Relaxed structures from a DFT study of Al on Ga's site at the threading screw (c-type) dislocation in GaN (P63mc)

They can include metastable forms and reference structures, such as a clean host or a free molecule. Learned potentials proposed many of the starting structures, and made any amorphous part.

The defect in the dipole's cell (AlGa335N336), relaxed in r2SCAN:
672
Lattice="17.5781 -19.2567 2.5678 20.6375 19.2567 -2.5087 0 0 10.3674" pbc="T T T"
N 15.379 13.302 -1.391
N 16.966 10.536 -1.338
N 23.313 10.563 -1.304
N 24.896 13.328 -1.293
N 20.138 10.554 -1.243
N 18.545 13.315 -1.189
N 21.721 13.325 -1.161
N 23.292 16.093 -0.992
Ga 13.749 8.7 -0.916
Ga 26.522 8.728 -0.889
N 20.114 16.085 -0.947
Ga 15.345 11.454 -0.8
Ga 15.343 5.95 -0.658
Ga 24.922 5.988 -0.677
Ga 16.94 8.704 -0.683
Ga 23.329 8.728 -0.668
Ga 24.926 11.476 -0.734
Ga 20.135 8.718 -0.598
Ga 18.535 11.461 -0.619
Ga 21.731 11.471 -0.598
Ga 16.933 14.21 -0.572
Ga 18.54 5.964 -0.508
Ga 21.732 5.979 -0.511
Ga 20.126 14.213 -0.46
Ga 23.321 14.222 -0.511
N 4.248 3.241 -0.252
Ga 16.952 3.214 -0.325
Ga 20.142 3.226 -0.275
Ga 23.323 3.245 -0.341
Ga 18.515 16.957 -0.24
Ga 21.703 16.965 -0.225
Ga 12.197 0.461 0.021
Ga 15.384 0.467 -0.006
Ga 18.567 0.471 0.007
Ga 21.737 0.484 0.018
Ga 24.878 0.517 -0.004
N 32.809 3.208 0.001
N 7.494 3.23 0.058
N 9.263 0.387 0.234
Ga 2.632 2.288 0.23
Ga 23.383 -2.263 0.387
Ga 5.827 2.287 0.352
Ga 34.458 2.259 0.382
N 28.25 -3.168 0.489
Ga 13.826 -2.285 0.482
N 9.051 5.951 0.502
N 31.229 5.962 0.473
Ga 26.563 -2.236 0.622
Ga 31.254 2.236 0.644
N 29.581 3.205 0.642
N 10.619 8.705 0.696
N 29.657 8.728 0.734
Ga 24.98 -5.016 0.787
N 8.948 -3.147 0.775
N 10.738 3.215 0.807
Ga 32.87 5.013 0.848
N 7.431 -5.926 0.918
Ga 12.245 -5.025 0.907
Ga 10.634 -2.245 0.938
Ga 9.05 2.385 0.872
Ga 7.393 5.032 0.872
N 28.066 5.962 0.928
N 12.221 5.946 0.972
N 13.792 8.698 1.04
Ga 10.652 -7.772 1.14
Ga 26.566 -7.781 1.082
N 31.378 -3.165 1.148
Ga 8.985 7.78 1.15
N 26.487 8.73 1.066
Ga 28.15 -4.998 1.19
N 15.39 11.442 1.154
N 24.9 11.495 1.222
N 5.813 -3.165 1.314
N 26.495 3.174 1.34
Ga 29.713 5.016 1.31
N 15.371 5.921 1.3
N 24.903 5.955 1.278
N 16.964 8.688 1.271
N 23.314 8.721 1.286
N 18.553 11.465 1.335
Ga 29.738 -7.788 1.447
Ga 9.064 -4.986 1.362
N 13.8 3.138 1.439
Ga 10.582 5.025 1.391
N 18.551 5.934 1.447
N 21.729 5.949 1.444
N 20.138 8.708 1.356
N 21.726 11.481 1.356
N 16.976 14.227 1.382
N 23.309 14.252 1.444
Ga 7.479 -7.772 1.496
N 34.517 -3.169 1.519
Ga 29.734 -2.203 1.538
Ga 12.162 7.787 1.537
Ga 28.116 7.8 1.543
N 20.138 14.237 1.493
N 16.971 3.166 1.632
N 23.332 3.184 1.616
Ga 13.755 10.537 1.647
Ga 31.326 -5.034 1.685
N 7.162 -0.372 1.662
N 28.246 0.359 1.724
N 20.153 3.18 1.681
Ga 26.524 10.564 1.714
N 18.547 16.994 1.713
N 21.713 17.002 1.729
Ga 5.877 -5.032 1.783
N 4.163 -0.391 1.805
Ga 28.126 2.295 1.841
Ga 26.53 5.055 1.814
Ga 15.346 7.783 1.84
Ga 24.931 7.81 1.847
Ga 15.369 13.256 1.841
Ga 7.397 -2.254 1.888
N 1.022 -0.409 1.853
N 32.873 -0.374 1.87
N 36.065 -0.411 1.922
N 15.413 0.395 1.95
Ga 13.75 5.028 1.869
Ga 16.95 10.527 1.892
Ga 23.334 10.56 1.925
Ga 24.929 13.317 1.935
N 12.251 0.29 1.976
N 18.588 0.419 1.963
N 21.774 0.426 1.975
N 24.976 0.415 1.96
Ga 18.544 7.791 1.997
Ga 21.738 7.806 2.001
Ga 20.139 10.548 1.987
Ga 18.542 13.288 2.04
N 29.535 -0.282 2.053
Ga 12.23 2.219 2.055
Ga 16.949 5.042 2.098
Ga 23.337 5.061 2.084
Ga 21.733 13.302 2.067
N 18.61 -16.023 2.249
Ga 4.248 -2.28 2.186
Ga 32.9 -2.293 2.153
N 2.619 2.352 2.187
Ga 20.144 5.052 2.163
Ga 23.322 16.057 2.235
N 15.396 -16.031 2.304
N 17.017 -2.337 2.28
N 20.209 -2.326 2.264
N 23.413 -2.321 2.346
Ga 8.805 0.343 2.308
Ga 15.38 2.288 2.319
Ga 24.939 2.315 2.285
N 34.444 2.342 2.343
N 5.804 2.38 2.301
Ga 20.127 16.042 2.28
N 13.838 -2.362 2.434
Ga 18.563 2.3 2.399
Ga 21.751 2.31 2.398
N 17.001 -13.289 2.502
N 20.211 -13.283 2.51
N 18.614 -5.072 2.487
N 21.811 -5.063 2.537
N 18.608 -10.546 2.598
N 17.014 -7.816 2.622
N 20.209 -7.808 2.61
N 15.42 -5.082 2.585
N 26.647 -2.338 2.601
Ga 2.6 0.462 2.588
Ga 5.716 0.474 2.583
N 31.232 2.422 2.635
N 13.789 -13.295 2.652
N 23.424 -13.288 2.69
N 15.404 -10.555 2.684
N 21.814 -10.545 2.685
N 25.01 -5.048 2.743
Ga 17.005 -0.453 2.701
Ga 20.182 -0.445 2.705
Ga 23.371 -0.431 2.734
Ga 34.479 0.441 2.689
Ga 31.362 0.543 2.69
Ga 37.654 0.452 2.666
Ga 17.015 -16.975 2.8
N 13.815 -7.818 2.795
N 23.411 -7.8 2.758
Ga 13.846 -0.46 2.753
Ga 26.578 -0.425 2.757
N 8.964 2.27 2.827
N 7.421 5.061 2.826
N 32.848 5.076 2.804
N 12.2 -10.541 2.908
N 25.015 -10.549 2.917
N 12.233 -5.092 2.86
N 10.68 -2.423 2.898
N 26.601 -7.796 3.038
Ga 18.616 -3.202 2.979
Ga 21.803 -3.189 3.017
Ga 4.202 3.213 2.974
Ga 15.417 -14.229 3.123
Ga 18.607 -14.222 3.058
Ga 21.792 -14.219 3.146
N 10.611 -7.773 3.097
N 28.202 -5.061 3.149
Ga 15.445 -3.212 3.067
Ga 10.717 -0.536 3.107
N 9.03 7.768 3.108
Ga 17.019 -11.471 3.235
Ga 20.199 -11.463 3.239
Ga 17.029 -5.966 3.204
Ga 20.208 -5.955 3.183
Ga 25.002 -3.165 3.193
Ga 32.873 3.196 3.223
Ga 15.435 -8.721 3.341
Ga 18.614 -8.713 3.256
Ga 21.794 -8.705 3.324
Ga 23.391 -5.941 3.313
N 9.011 -4.993 3.323
Ga 7.377 3.18 3.27
N 29.633 5.032 3.271
Ga 13.828 -11.474 3.385
Ga 23.384 -11.467 3.402
N 29.785 -7.798 3.404
Ga 13.854 -5.976 3.383
Ga 12.303 -3.242 3.364
N 10.626 4.972 3.353
Ga 24.974 -8.71 3.539
N 7.435 -7.756 3.454
N 29.932 -2.483 3.481
N 12.203 7.754 3.495
N 28.069 7.795 3.5
Ga 12.241 -8.708 3.569
Ga 26.557 -5.949 3.609
N 31.416 -5.087 3.634
N 13.79 10.53 3.603
Ga 10.651 -11.471 3.679
Ga 10.656 -5.936 3.725
N 5.845 -4.981 3.741
Ga 28.193 -3.232 3.713
Ga 8.978 5.927 3.726
Ga 31.29 5.943 3.698
N 26.489 10.564 3.67
N 7.429 -2.173 3.847
N 27.956 2.253 3.796
N 13.795 4.987 3.826
N 26.462 5.043 3.769
N 15.376 7.765 3.795
N 24.896 7.803 3.801
N 16.966 10.536 3.845
N 15.379 13.302 3.793
Ga 9.065 -8.697 3.899
Ga 28.149 -8.712 3.87
Ga 29.628 3.211 3.879
Ga 10.572 8.701 3.923
N 20.138 10.553 3.94
N 23.313 10.563 3.879
N 24.896 13.328 3.891
Ga 29.749 -5.968 4.035
Ga 9.08 -3.167 3.98
N 12.242 2.177 4
Ga 10.565 3.139 4
N 23.305 5.04 4.037
N 18.553 7.78 3.95
N 21.725 7.796 3.954
Ga 29.704 8.718 3.961
N 18.545 13.315 3.995
N 21.721 13.325 4.022
Ga 7.479 -5.932 4.145
N 32.986 -2.266 4.101
N 4.254 -2.233 4.142
Ga 29.726 -0.703 4.127
N 16.966 5.013 4.053
N 20.139 5.028 4.117
N 24.872 2.284 4.236
Ga 12.153 5.933 4.199
Ga 28.107 5.971 4.157
N 20.114 16.085 4.236
N 23.292 16.093 4.192
N 15.383 2.247 4.272
Ga 13.749 8.7 4.267
Ga 26.522 8.728 4.294
Ga 31.391 -3.306 4.399
N 18.558 2.265 4.353
N 21.727 2.276 4.352
Ga 15.345 11.454 4.384
Ga 5.896 -3.177 4.539
N 2.643 0.502 4.541
N 5.848 0.536 4.516
Ga 15.343 5.95 4.526
Ga 24.921 5.988 4.506
Ga 16.94 8.704 4.501
Ga 23.329 8.728 4.516
Ga 24.926 11.476 4.45
N 31.307 0.41 4.645
N 34.493 0.482 4.643
N 37.671 0.492 4.62
Ga 26.504 3.255 4.567
Ga 20.135 8.718 4.586
Ga 18.535 11.461 4.565
Ga 21.731 11.471 4.586
Ga 16.933 14.21 4.611
Ga 34.522 -3.229 4.745
N 13.777 -0.51 4.71
N 16.977 -0.491 4.656
N 20.158 -0.482 4.659
N 23.314 -0.478 4.687
N 26.401 -0.477 4.717
Ga 13.742 3.2 4.661
Ga 18.54 5.964 4.676
Ga 21.732 5.979 4.672
Ga 20.126 14.213 4.723
Ga 23.321 14.221 4.673
N 17.005 -16.917 4.757
Ga 23.323 3.245 4.842
N 18.601 -3.228 4.935
Ga 7.506 -0.404 4.901
Ga 28.009 0.51 4.927
N 4.247 3.243 4.932
Ga 16.952 3.214 4.859
Ga 20.142 3.226 4.908
Ga 18.515 16.957 4.944
N 18.604 -14.175 5.013
N 15.395 -3.234 5.024
N 21.806 -3.223 4.975
Ga 4.257 -0.449 5.038
Ga 21.703 16.964 4.958
N 15.406 -14.181 5.079
N 21.8 -14.165 5.1
N 20.213 -5.968 5.14
Ga 1.055 -0.461 5.081
Ga 32.891 -0.504 5.082
Ga 36.084 -0.475 5.147
N 10.464 -0.406 5.088
N 17.011 -11.441 5.192
N 20.206 -11.435 5.195
N 18.611 -8.704 5.207
N 17.008 -5.972 5.16
N 25.019 -3.215 5.154
Ga 12.197 0.461 5.205
Ga 15.384 0.467 5.177
Ga 18.567 0.471 5.191
Ga 21.737 0.484 5.201
Ga 24.878 0.517 5.18
N 7.494 3.231 5.241
N 32.809 3.209 5.185
N 13.806 -11.445 5.34
N 15.41 -8.705 5.297
N 21.812 -8.701 5.281
N 13.798 -5.965 5.34
N 23.421 -5.961 5.27
N 12.168 -3.207 5.328
N 23.41 -11.447 5.356
N 9.263 0.387 5.418
Ga 2.632 2.289 5.414
Ga 15.416 -16.061 5.53
Ga 18.601 -16.05 5.477
N 12.202 -8.703 5.526
N 25.015 -8.715 5.496
Ga 17.008 -2.285 5.509
Ga 20.195 -2.279 5.492
Ga 5.826 2.288 5.535
N 10.609 -11.465 5.636
N 26.621 -5.955 5.568
Ga 23.382 -2.263 5.571
Ga 34.459 2.26 5.566
Ga 17.013 -13.302 5.73
Ga 20.193 -13.294 5.738
N 10.592 -5.936 5.685
Ga 18.612 -5.036 5.715
N 28.25 -3.168 5.673
Ga 13.826 -2.285 5.666
N 9.051 5.951 5.686
N 31.23 5.962 5.656
Ga 18.608 -10.54 5.845
N 28.197 -8.725 5.828
Ga 15.428 -5.041 5.814
Ga 21.797 -5.03 5.765
Ga 26.563 -2.236 5.806
Ga 31.254 2.236 5.828
N 29.581 3.205 5.825
Ga 13.832 -13.304 5.878
Ga 23.376 -13.3 5.917
Ga 15.425 -10.549 5.912
Ga 21.793 -10.541 5.913
N 9.022 -8.701 5.856
Ga 17.024 -7.795 5.87
Ga 20.2 -7.789 5.856
N 10.618 8.706 5.88
N 29.658 8.728 5.917
Ga 13.836 -7.793 6.024
Ga 23.388 -7.784 5.986
N 29.791 -5.952 5.992
Ga 24.98 -5.015 5.971
N 8.948 -3.147 5.959
N 10.738 3.215 5.991
Ga 32.871 5.014 6.031
Ga 24.978 -10.552 6.145
Ga 12.24 -10.547 6.135
N 7.431 -5.926 6.101
Ga 12.245 -5.024 6.091
Ga 10.634 -2.245 6.122
Ga 9.05 2.385 6.055
Ga 7.392 5.032 6.055
N 28.066 5.962 6.112
N 12.221 5.946 6.156
N 13.791 8.698 6.223
Ga 10.652 -7.772 6.324
Ga 26.566 -7.781 6.266
N 31.378 -3.165 6.332
Ga 8.984 7.78 6.333
N 26.487 8.73 6.25
N 15.39 11.442 6.337
Ga 28.15 -4.998 6.374
N 24.901 11.495 6.406
Ga 9.064 -4.986 6.545
N 5.813 -3.165 6.498
N 26.494 3.174 6.524
Ga 29.714 5.016 6.494
N 15.371 5.921 6.483
N 24.903 5.955 6.461
N 16.963 8.688 6.455
N 20.138 8.708 6.54
N 23.314 8.721 6.47
N 18.553 11.466 6.519
N 21.726 11.481 6.539
Ga 29.738 -7.788 6.631
N 13.8 3.137 6.623
Ga 10.581 5.025 6.574
N 18.551 5.934 6.631
N 21.729 5.949 6.627
N 16.975 14.227 6.565
N 23.309 14.252 6.628
Ga 7.479 -7.772 6.68
N 34.517 -3.169 6.703
Ga 29.734 -2.203 6.722
Ga 12.162 7.788 6.721
Ga 28.116 7.8 6.726
N 20.138 14.237 6.677
N 7.162 -0.372 6.846
N 16.971 3.166 6.816
N 23.332 3.184 6.799
Ga 13.755 10.537 6.831
Ga 31.326 -5.034 6.868
N 28.246 0.359 6.907
N 20.153 3.18 6.865
Ga 26.524 10.564 6.897
N 18.547 16.994 6.897
N 21.713 17.002 6.913
Ga 5.877 -5.032 6.966
N 1.022 -0.409 7.037
N 4.163 -0.391 6.988
Ga 28.126 2.295 7.025
Ga 26.53 5.055 6.998
Ga 15.346 7.783 7.023
Ga 24.931 7.81 7.03
Ga 15.369 13.256 7.024
Ga 7.396 -2.254 7.071
N 32.873 -0.374 7.054
N 36.065 -0.411 7.105
N 15.413 0.394 7.133
N 18.588 0.418 7.147
N 24.976 0.415 7.144
Ga 13.75 5.028 7.052
Ga 16.95 10.527 7.076
Ga 23.334 10.56 7.109
Ga 24.929 13.318 7.118
N 29.535 -0.282 7.236
N 12.251 0.289 7.16
N 21.774 0.426 7.159
Ga 12.23 2.219 7.239
Ga 18.544 7.791 7.181
Ga 21.738 7.806 7.184
Ga 20.139 10.548 7.171
Ga 18.542 13.288 7.224
Ga 32.9 -2.293 7.336
Ga 16.949 5.042 7.282
Ga 20.144 5.052 7.347
Ga 23.337 5.061 7.268
Ga 21.733 13.302 7.251
N 18.61 -16.021 7.433
Ga 4.248 -2.28 7.37
N 20.209 -2.326 7.448
N 2.619 2.351 7.37
Ga 23.322 16.057 7.419
N 15.397 -16.029 7.488
N 17.017 -2.338 7.464
N 23.411 -2.323 7.53
Ga 8.805 0.342 7.491
Ga 15.38 2.288 7.502
Ga 24.939 2.315 7.468
N 34.444 2.341 7.526
N 5.804 2.38 7.485
Ga 20.127 16.042 7.464
N 13.839 -2.364 7.618
Ga 18.563 2.3 7.582
Ga 21.751 2.31 7.582
N 17.004 -13.284 7.685
N 20.208 -13.277 7.693
N 18.614 -5.072 7.669
N 21.807 -5.068 7.72
N 13.79 -13.294 7.836
N 18.608 -10.505 7.805
N 17.053 -7.837 7.83
N 20.171 -7.829 7.817
N 15.424 -5.088 7.768
N 26.646 -2.338 7.785
Ga 2.6 0.461 7.772
Ga 5.716 0.474 7.766
Ga 37.654 0.452 7.85
N 31.232 2.421 7.818
N 23.424 -13.288 7.874
N 15.404 -10.555 7.865
N 21.814 -10.545 7.866
N 23.405 -7.8 7.941
N 25.008 -5.049 7.927
Ga 13.846 -0.461 7.937
Ga 17.005 -0.454 7.885
Ga 20.182 -0.445 7.889
Ga 23.37 -0.432 7.918
Ga 26.578 -0.425 7.941
Ga 34.479 0.44 7.872
Ga 31.362 0.543 7.874
Ga 17.015 -16.974 7.984
N 13.821 -7.819 7.978
N 12.235 -5.093 8.044
N 8.964 2.269 8.011
N 7.422 5.06 8.009
N 32.848 5.076 7.988
N 12.201 -10.541 8.092
N 25.014 -10.549 8.101
N 10.68 -2.423 8.082
Ga 18.607 -14.22 8.242
N 26.599 -7.797 8.222
Ga 18.616 -3.203 8.163
Ga 21.801 -3.193 8.201
Ga 4.202 3.213 8.158
Ga 15.419 -14.226 8.307
Ga 21.791 -14.216 8.329
N 10.613 -7.774 8.281
N 28.201 -5.061 8.332
Ga 15.446 -3.215 8.251
Ga 10.717 -0.536 8.29
N 9.031 7.768 8.292
Ga 17.022 -11.464 8.419
Ga 20.196 -11.457 8.422
Al 18.614 -8.716 8.435
Ga 17.034 -5.972 8.387
Ga 20.203 -5.962 8.367
Ga 25.002 -3.165 8.377
Ga 32.874 3.196 8.407
Ga 15.442 -8.722 8.523
Ga 21.786 -8.706 8.506
Ga 23.389 -5.942 8.497
N 9.012 -4.993 8.506
Ga 12.303 -3.243 8.548
Ga 7.377 3.179 8.454
N 10.627 4.972 8.536
N 29.633 5.032 8.455
Ga 13.829 -11.473 8.57
Ga 23.382 -11.466 8.586
N 7.435 -7.756 8.637
N 29.784 -7.798 8.587
Ga 13.856 -5.977 8.567
Ga 24.97 -8.71 8.723
N 29.932 -2.483 8.665
N 12.204 7.754 8.679
N 28.069 7.795 8.683
Ga 12.244 -8.708 8.752
Ga 26.557 -5.95 8.792
N 31.416 -5.087 8.817
N 13.79 10.53 8.787
Ga 10.652 -11.471 8.862
Ga 10.657 -5.936 8.909
N 5.846 -4.981 8.925
Ga 28.193 -3.232 8.897
Ga 8.978 5.926 8.91
Ga 31.29 5.943 8.882
N 26.489 10.564 8.853
N 7.429 -2.173 9.03
N 27.955 2.253 8.979
N 13.795 4.987 9.01
N 26.462 5.043 8.953
N 15.376 7.765 8.979
N 24.896 7.803 8.985
Ga 9.066 -8.697 9.083
Ga 28.148 -8.712 9.054
Ga 29.628 3.211 9.062
N 18.553 7.781 9.134
N 21.725 7.796 9.137
Ga 10.572 8.701 9.107
Ga 29.704 8.718 9.144
Ga 29.748 -5.968 9.219
Ga 9.08 -3.167 9.163
N 12.242 2.177 9.183
Ga 10.566 3.139 9.184
N 16.966 5.013 9.236
N 23.305 5.04 9.221
Ga 7.479 -5.932 9.328
N 32.986 -2.266 9.285
N 4.255 -2.233 9.326
Ga 29.726 -0.703 9.311
N 20.139 5.028 9.3
Ga 28.107 5.971 9.341
N 24.872 2.284 9.419
Ga 12.153 5.933 9.383
N 15.383 2.247 9.456
N 18.558 2.265 9.536
N 21.727 2.276 9.535
Ga 31.391 -3.306 9.583
Ga 5.896 -3.177 9.722
N 2.644 0.501 9.724
N 5.848 0.535 9.699
N 16.977 -0.491 9.84
N 20.158 -0.482 9.843
N 31.307 0.41 9.829
N 34.493 0.481 9.826
N 37.671 0.491 9.804
Ga 13.743 3.2 9.845
Ga 26.504 3.255 9.751
N 17.005 -16.918 9.941
Ga 34.522 -3.229 9.929
N 13.777 -0.51 9.893
N 23.314 -0.478 9.87
N 26.401 -0.477 9.901
N 18.601 -3.227 10.119
Ga 7.506 -0.404 10.084
Ga 28.009 0.51 10.11
N 18.605 -14.175 10.196
N 15.394 -3.234 10.207
N 21.807 -3.223 10.158
Ga 4.257 -0.449 10.222
N 15.406 -14.182 10.262
N 21.801 -14.166 10.283
N 18.611 -8.705 10.339
N 17.008 -5.969 10.341
N 20.213 -5.964 10.322
N 25.019 -3.215 10.338
Ga 1.055 -0.461 10.265
Ga 32.891 -0.505 10.265
Ga 36.084 -0.475 10.331
N 10.465 -0.406 10.271
N 17.007 -11.443 10.372
N 20.209 -11.438 10.375
N 13.806 -11.445 10.525
N 23.411 -11.448 10.54
N 15.408 -8.707 10.478
N 21.815 -8.704 10.461
N 13.798 -5.965 10.524
N 23.421 -5.962 10.454
N 12.168 -3.208 10.511
Ga 15.416 -16.061 10.713
Ga 18.601 -16.051 10.661
N 12.202 -8.704 10.709
N 25.015 -8.715 10.68
Ga 17.008 -2.284 10.692
Ga 20.196 -2.278 10.675
N 10.609 -11.465 10.82
N 26.621 -5.955 10.752
Ga 17.012 -13.302 10.914
Ga 20.194 -13.294 10.922
N 10.592 -5.936 10.869
Ga 18.611 -5.035 10.9
Ga 21.797 -5.029 10.949
Ga 18.608 -10.537 11.009
N 9.022 -8.701 11.04
N 28.197 -8.726 11.012
Ga 17.027 -7.797 11.034
Ga 20.198 -7.791 11.021
Ga 15.428 -5.041 10.998
Ga 13.832 -13.304 11.062
Ga 23.376 -13.301 11.1
Ga 15.425 -10.549 11.096
Ga 21.793 -10.542 11.097
Ga 13.836 -7.794 11.208
Ga 23.388 -7.785 11.17
N 29.791 -5.952 11.176
Ga 24.978 -10.552 11.328
Ga 12.239 -10.547 11.319
